Pd6SiSb (P4/mmm)

This crystal was built from Ni6SiSb (P4/mmm; itself a constructed crystal) by replacing Ni by Pd.

PBEsol: plane-wave DFT (VASP), gave the structure
MACE-MPA-0: machine-learned potential, relaxed for itself
r2SCAN: meta-GGA DFT (VASP), relaxed for itself

Computing times, on virtual CPUs of a shared Intel Xeon server
Method | k-points | One run
PBEsol (VASP) | 11×11×6 | 2 min on 1 CPU
r2SCAN (VASP) | 11×11×6 | 1.9 min on 6 CPUs
MACE-MPA-0 | n/a | under 1 s on 1 CPU
One run is the wall time to compute the 8-atom cell from scratch, at fixed geometry with those k-points, plus any analysis of its bands, orbitals and charges, which differs between methods.

A machine-learned potential finds that this structure, once disturbed, distorts and gains at least 72 meV per atom. The density of states is a broadened average over interpolated bands, and can be 20% or more from the value at the Fermi level itself.

The crystal is tetragonal (P4/mmm). Its primitive cell in POSCAR format:
Pd6SiSb
1.0
3.9163 0 0
0 3.9163 0
0 0 7.768
Si Pd Sb
1 6 1
Direct
0.5 0.5 0
0 0 0
0 0 0.5
0 0.5 0.2359
0 0.5 0.7641
0.5 0 0.2359
0.5 0 0.7641
0.5 0.5 0.5

At 0 K, MACE-MPA-0 finds it unstable, with imaginary vibration at the zone centre (down to 64i cm⁻¹).

Method | Formation energy (eV/atom) | Volume per atom (Å³) | Bulk modulus (GPa) | Density of states at E_F (states/eV per atom)
PBEsol | −0.428 | 14.89 | n/a | 0.41
MACE-MPA-0 | −0.386 | 15.70 | 157 | n/a
r2SCAN | −0.368 | 15.27 | n/a | 0.42

It has no band gap in PBEsol, and the states at the Fermi level are mainly Pd d.